Relaxed surfaces of Ta2O5 (C2/c)

Miller indices refer to the conventional cell with roughly a = 12.8 Å, b = 4.8 Å, c = 5.5 Å, beta = 104.2°. A slab's termination, or an adsorbate's site, needn't be the most stable one. Unless it was free, the lattice is the bulk crystal's, which may come from another functional.

A (111) slab (40 O and 16 Ta atoms), relaxed in r2SCAN+rVV10:
56
Lattice="6.8368 0 0 -0.4403 7.3251 0 0 0 27.4858" pbc="T T F"
O 2.657 0.758 7.409
O 6.618 0.069 7.534
O 2.705 4.666 7.869
O 0.719 2.88 8.005
Ta 2.595 2.56 8.207
O 4.576 2.617 8.167
Ta 2.47 6.45 8.377
O 5.834 4.984 8.824
Ta 6.044 3.191 9.173
Ta 5.915 6.913 9.175
O 3.949 6.926 9.327
O 1.078 6.394 9.605
O 2.466 2.074 9.924
O 6.713 1.355 10.095
O 4.916 3.183 10.849
O 0.641 3.822 10.757
O 5.88 6.056 11.343
Ta 1.178 1.931 11.596
O 2.934 5.464 11.556
Ta 1 5.521 11.66
O 1.586 0.179 11.97
O 4.473 0.728 12.135
Ta 4.358 6.281 12.529
O 2.635 2.74 12.551
Ta 4.536 2.659 12.56
O 6.581 2.114 12.894
O 4.945 4.407 13.417
O 0.698 4.986 13.365
O 3.118 6.291 14.121
O 5.709 6.871 14.069
O 4.513 1.839 14.592
O 1.622 1.213 14.935
Ta 6.558 1.293 14.925
Ta 6.295 4.996 14.957
O 6.621 3.225 15.351
O 2.671 3.774 15.516
Ta 2.817 5.757 15.825
Ta 3.079 2.021 15.889
O 0.883 5.813 15.93
O 4.774 5.222 16.142
O 6.178 0.769 16.636
O 3.616 0.131 16.729
O 4.381 2.597 17.39
O 1.791 1.878 17.561
O 2.738 4.884 17.881
O -0.133 4.351 18.159
Ta 5.05 0.762 18.312
Ta 4.739 4.364 18.31
O 4.819 6.294 18.662
Ta 1.346 4.827 19.109
O 6.518 1.335 19.319
Ta 1.662 1.392 19.279
O 3.538 1.073 19.481
O 1.112 6.612 19.616
O 4.476 3.884 19.952
O 1.6 3.195 20.076

A (100) slab (20 O and 8 Ta atoms), relaxed in r2SCAN+rVV10:
28
Lattice="4.8443 0 0 0 5.5122 0 0 0 26.1795" pbc="T T F"
O 2.276 1.116 7.398
O 2.568 3.872 7.398
O 4.709 1.378 8.239
Ta 1.344 2.625 8.201
O 0.135 4.134 8.239
Ta 3.5 5.382 8.201
O 1.936 2.531 9.992
O 2.909 5.287 9.992
O 0.276 0.661 11.333
O 4.568 3.417 11.333
Ta 1.225 2.188 11.724
Ta 3.619 4.944 11.724
O 2.768 1.227 12.535
O 2.076 3.983 12.535
O 0.346 2.293 13.644
O 4.498 5.049 13.644
Ta 3.647 1.333 14.455
Ta 1.197 4.089 14.455
O 2.146 0.104 14.847
O 2.699 2.86 14.847
O 4.358 0.99 16.188
O 0.486 3.746 16.188
O 2.287 2.143 17.941
O 2.557 4.899 17.941
Ta 3.766 0.895 17.979
Ta 1.078 3.651 17.979
O 4.698 2.405 18.782
O 0.146 5.161 18.782

A (11-1) slab (30 O and 12 Ta atoms), relaxed in r2SCAN+rVV10:
42
Lattice="6.8368 0 0 2.9921 6.7006 0 0 0 26.3292" pbc="T T F"
O 4.721 5.938 7.114
O 6.367 3.938 8.401
O 3.792 3.599 8.579
Ta 4.978 5.251 8.66
O 1.553 1.931 9.05
O 6.609 6.611 9.213
Ta 3.413 1.967 9.312
O 5.476 1.561 9.494
O 3.448 6.109 9.717
Ta 6.954 2.933 9.91
Ta 8.49 6.292 10.089
O 8.164 4.478 10.201
O 5.579 4.126 10.913
O 3.356 2.223 11.14
O 7.287 2.169 11.677
O 5.17 0.039 11.913
O 5.562 6.556 12.384
O 3.299 4.732 12.541
Ta 5.255 4.746 12.704
Ta 3.641 1.43 12.84
O 7.257 4.391 13.132
O 5.169 2.588 13.197
Ta 8.784 5.549 13.489
Ta 7.171 2.233 13.625
O 2.29 2.246 13.788
O 6.864 0.422 13.946
O 4.263 0.238 14.416
O 5.139 4.809 14.653
O 2.233 4.756 15.189
O 6.847 2.853 15.417
O 4.262 2.501 16.129
Ta 3.936 0.686 16.24
Ta 5.472 4.046 16.419
O 2.141 0.869 16.612
O 6.949 5.418 16.836
Ta 9.012 5.012 17.017
O 5.817 0.367 17.116
O 4.035 5.048 17.279
Ta 7.448 1.727 17.669
O 1.797 3.38 17.751
O 6.059 3.041 17.928
O 0.867 1.04 19.215

A (20-1) slab (30 O and 12 Ta atoms), relaxed in r2SCAN+rVV10:
42
Lattice="4.8443 0 0 2.4221 7.3358 0 0 0 31.4961" pbc="T T F"
O 1.184 0.727 7.35
Ta 1.319 0.818 9.059
O 3.119 0.638 9.675
O 5.556 2.477 9.791
O 2.988 6.657 9.939
O 5.55 5.106 10.13
Ta 6.207 6.71 10.93
Ta 5.94 3.602 11.256
O 2.27 2.376 12.115
O 2.233 5.099 12.095
O 4.43 0.698 12.273
O 4.675 6.453 12.271
O 4.516 3.628 12.438
Ta 3.622 1.932 13.44
Ta 3.678 5.409 13.405
O 2.794 3.694 14.416
O 2.66 0.854 14.556
O 5.154 4.996 14.601
O 2.877 6.634 14.593
O 5.182 2.184 14.733
Ta 1.277 3.807 15.643
Ta 1.145 0.575 15.853
O 2.085 2.199 16.763
O 4.607 3.529 16.94
O 1.967 5.085 16.904
O 4.535 6.723 16.895
O 4.473 0.689 17.08
Ta 3.644 2.451 18.056
Ta 6.01 6.31 18.091
O 2.75 0.755 19.058
O 2.837 3.685 19.223
O 5.013 5.265 19.225
O 4.997 2.007 19.381
O 2.611 6.62 19.401
Ta 1.327 0.781 20.24
Ta 3.481 5.009 20.566
O 4.138 6.613 21.366
O 1.856 5.062 21.557
O 1.71 1.906 21.705
O 4.148 3.745 21.821
Ta 5.947 3.565 22.437
O 1.238 3.656 24.146

A (110) slab (30 O and 12 Ta atoms), relaxed in r2SCAN+rVV10:
42
Lattice="5.5122 0 0 -1.5826 6.6512 0 0 0 27.5523" pbc="T T F"
O -0.312 4.682 7.357
O 0.247 1.06 7.483
Ta 0.165 2.893 7.991
O 2.706 0.624 8.409
O 1.857 3.104 8.544
Ta -0.527 6.187 8.582
O 4.495 2.748 9.362
O 3.423 5.557 9.443
Ta 2.84 1.834 9.871
O 0.628 5.232 9.913
O 1.041 0.997 10.29
Ta 2.193 5.186 10.943
O 3.84 0.676 11.02
O 2.463 3.348 11.086
O -0.215 2.966 11.997
Ta 0.14 1.093 12.086
O 3.97 5.636 12.083
O 1.22 5.387 12.729
O 1.697 1.085 13.043
Ta -0.567 4.353 13.238
O 4.458 0.868 13.608
O 3.402 3.613 13.944
Ta 2.914 0.129 14.314
O 0.65 3.396 14.51
O -0.455 5.746 14.823
Ta 2.207 3.389 15.466
O 2.307 5.497 15.469
O 2.562 1.516 15.555
O -0.116 1.134 16.467
O 4.02 3.805 16.532
Ta 4.084 5.947 16.609
O 1.306 3.485 17.262
O 0.136 5.901 17.639
Ta -0.493 2.648 17.682
O 2.854 5.576 18.109
O 3.364 1.734 18.191
O 0.49 1.377 19.009
Ta 1.291 4.946 18.971
O -0.358 3.858 19.144
Ta 2.182 1.588 19.561
O 2.1 3.422 20.069
O 1.076 6.451 20.195

A (001) slab (20 O and 8 Ta atoms), relaxed in r2SCAN+rVV10:
28
Lattice="4.8443 0 0 2.4221 6.3934 0 0 0 25.9133" pbc="T T F"
O 4.711 5.932 7.363
O 2.293 4.917 8.321
O 0.884 1.783 8.488
Ta 3.75 6.252 8.748
Ta 6.064 3.583 9.061
O 4.493 4.406 9.671
O 2.763 0.502 10.011
O 2.124 3.333 10.586
O 2.771 5.913 10.995
Ta 3.673 0.585 11.608
O 4.363 2.364 11.574
Ta 3.649 4.181 11.652
O 5.207 5.157 12.3
O 2.13 1.279 12.697
O 2.715 4.178 13.216
O 4.481 0.3 13.613
Ta 1.195 1.277 14.261
O 5.325 3.094 14.339
Ta 6.015 4.872 14.305
O 4.495 5.938 14.918
O 2.721 2.125 15.327
O 2.081 4.955 15.902
O 5.195 1.052 16.242
Ta 3.624 1.875 16.852
Ta 3.516 5.599 17.165
O 3.961 3.675 17.426
O 2.552 0.54 17.592
O 2.555 5.919 18.551

A (51-1) slab (50 O and 20 Ta atoms), relaxed in r2SCAN+rVV10:
70
Lattice="7.3384 0 0 -1.845 10.1592 0 0 0 28.8875" pbc="T T F"
O 0.179 1.735 6.782
Ta 0.246 1.378 8.45
O 2.283 1.704 8.481
O 5.585 1.229 8.591
O -1.648 9.597 8.864
Ta 3.898 1.435 9.309
O 1.585 9.719 9.528
O 4.517 3.331 9.776
O 0.355 2.914 9.86
O 3.406 8.014 10.08
O -0.373 7.684 10.29
Ta 5.168 8.572 10.381
Ta 1.402 8.243 10.663
O 3.766 1.493 11.257
O 5.152 10.154 11.347
O 2.547 3.948 11.468
Ta 0.813 3.291 11.624
Ta 4.441 3.471 11.603
O 1.804 6.693 11.834
O 6.229 2.531 12.04
O 5.234 5.08 12.092
O 0.971 9.338 12.109
O 4.821 7.699 12.304
O 1.357 1.683 12.498
Ta 3.121 0.826 13.067
Ta 6.686 0.861 13.064
O 4.975 0.23 13.215
O 0.56 4.443 13.209
O 3.862 2.661 13.507
Ta 5.131 6.401 13.54
Ta 1.508 6.255 13.616
O -0.389 6.768 13.674
O 3.273 5.489 14.037
O -1.405 9.729 14.032
O 1.983 7.933 14.347
O 6.83 2.097 14.54
O 2.88 0.301 14.855
O 5.54 4.541 14.851
O 1.864 3.262 15.213
Ta 3.683 3.628 15.347
Ta -0.032 3.774 15.272
O 4.951 7.368 15.38
O 0.915 5.587 15.679
O 3.839 9.799 15.673
Ta -1.646 9.204 15.821
Ta 2.128 9.168 15.823
O 0.118 8.346 16.389
O 3.992 2.331 16.584
O 0.504 0.691 16.778
O 3.58 4.949 16.795
O 2.585 7.498 16.847
O -0.329 3.337 17.053
Ta 4.373 6.559 17.284
Ta 0.663 6.739 17.263
O -1.072 6.081 17.42
O 1.817 10.035 17.54
O 5.047 8.537 17.63
Ta 0.073 1.786 18.224
Ta 3.645 1.458 18.507
O 1.848 2.346 18.597
O 5.408 2.016 18.807
O 1.12 7.116 19.027
O 4.297 6.699 19.112
O 7.228 0.311 19.359
Ta 4.915 8.595 19.578
O 3.123 0.432 20.023
O 3.228 8.801 20.296
O -0.807 8.325 20.407
Ta 1.229 8.651 20.438
O 1.297 8.295 22.105

A (021) slab (50 O and 20 Ta atoms), relaxed in r2SCAN+rVV10:
70
Lattice="7.7253 0 0 0.5986 9.7065 0 0 0 28.2106" pbc="T T F"
O 2.004 2.915 7.319
O 3.855 4.573 8.572
O 6.551 5.587 8.84
O 2.228 0.249 8.917
Ta 2.229 3.446 8.929
O 3.637 7.413 9.256
O 1.401 5.167 9.449
Ta 4.752 5.922 9.404
O 0.632 2.593 9.776
Ta 7.787 6.21 10.165
O 1.034 7.843 10.229
Ta 2.668 8.816 10.201
O 6.117 7.511 10.293
O 3.313 2.604 10.428
O 6.641 0.41 10.653
O 4.681 5.32 11.148
Ta 7.666 1.883 11.316
O 1.71 0.685 11.505
Ta 6.018 8.962 11.516
O 6.261 3.09 11.584
O 4.035 8.239 11.758
O 7.437 5.454 11.861
O 4.46 0.802 12.196
Ta 3.057 2.041 12.155
O 1.303 3.161 12.389
Ta 5.525 4.49 12.69
O 2.362 5.965 12.784
O 6.898 8.272 12.92
O 4.033 3.482 13.123
O 7.501 1.114 13.241
Ta 1.01 4.766 13.53
Ta 3.415 7.403 13.457
O 5.219 6.27 13.644
O 2.043 8.589 13.737
O 6.875 3.996 14.049
O 2.501 1.214 14.162
O 7.931 6.328 14.473
O 4.755 8.647 14.567
Ta 0.64 0.444 14.681
Ta 6.559 7.514 14.753
O 1.875 4.096 14.97
O 5.342 1.728 15.088
O 3.076 6.644 15.291
O 7.611 8.952 15.427
Ta 3.85 0.72 15.521
O 0.347 2.049 15.822
O 4.916 4.408 16.015
Ta 6.318 3.169 16.056
O 2.536 9.463 16.35
O 5.938 6.678 16.452
O 3.114 2.12 16.626
O 7.666 4.525 16.706
Ta 3.956 5.954 16.695
Ta 1.709 3.327 16.895
O 5.293 9.597 17.062
O 2.735 4.8 17.558
O 6.063 2.606 17.782
O 3.857 7.405 17.917
Ta 7.306 6.1 18.01
O 1.215 7.073 17.982
Ta 2.187 8.706 18.045
O 1.018 2.617 18.435
O 0.249 0.043 18.762
Ta 5.222 8.994 18.807
O 6.337 7.503 18.955
Ta 7.146 1.764 19.281
O 7.147 4.961 19.294
O 3.423 9.329 19.37
O 5.521 0.637 19.639
O 7.371 2.295 20.892
